Trigonal SrMg7O8 from first principles

This crystal was derived from CaZn7O8 (P3m1; itself a constructed crystal) by replacing Zn by Mg, then replacing Ca by Sr.

We optimised the atoms and lattice with plane-wave r2SCAN in our DFT code, keeping the symmetry. For comparison we relaxed it with the hybrid HSE06 (VASP) and PBEsol (our DFT code).

Computing times, on virtual CPUs of a shared AMD EPYC server
Method | k-points | One run
r2SCAN (our DFT code) | 4×4×5 | 61 s on 1 CPU
PBEsol (our DFT code) | 4×4×5 | 39 s on 1 CPU
r2SCAN+D3(BJ) (our DFT code) | 4×4×5 | 46 s on 1 CPU
r2SCAN0+SOC (our DFT code) | 3×3×3 | 2.5 min on 16 CPUs
HSE06 (VASP) | 3×3×3 | not given
One run is the wall time to compute the 16-atom cell from scratch, at fixed geometry with those k-points, plus any analysis of its bands, orbitals and charges, which differs between methods. Semilocal runs correct the energies, forces and stresses of r2SCAN0+SOC (our DFT code) and HSE06 (VASP) for a coarse k-mesh, and a single run's time leaves them out.

The HSE06 k-mesh is coarse, which can put its gap about 0.05 eV off.

data_SrMg7O8
_symmetry_space_group_name_H-M 'P3m1'
_symmetry_Int_Tables_number 156
_cell_length_a 6.751
_cell_length_b 6.751
_cell_length_c 5.213
_cell_angle_alpha 90
_cell_angle_beta 90
_cell_angle_gamma 120
loop_
_atom_site_label
_atom_site_fract_x
_atom_site_fract_y
_atom_site_fract_z
O1 0 0 0.4552
O2 0.3333 0.6667 0.8788
O3 0.0026 0.5013 0.3741
O4 0.3737 0.1869 0.8702
Sr1 0 0 0.9902
Mg1 0.3333 0.6667 0.4875
Mg2 0.5012 0.0024 0.9891
Mg3 0.3464 0.1732 0.4977

At 0 K, r2SCAN finds no imaginary vibration at the zone centre.

Property | r2SCAN | HSE06 | PBEsol
Band gap (eV) | 3.54 | 4.53 | 2.80
Formation energy (eV/atom) | −2.788 | −2.675 | −2.599
Volume per atom (Å³) | 12.86 | 12.86 | 12.89
Mean static permittivity | 6.2 | n/a | 6.6
Bulk modulus (GPa) | n/a | n/a | 107
Harmonic-mean electron mass (m_e) | 0.364 | 0.362 | 0.336

In r2SCAN the gap is indirect; the valence edge is mainly O p; the conduction edge is mainly Mg s and O s. r2SCAN0 typically makes a semiconductor's gap 0.7 eV too wide. The hybrid r2SCAN0+SOC in our DFT code disagrees on the band gap, giving 5.69 eV.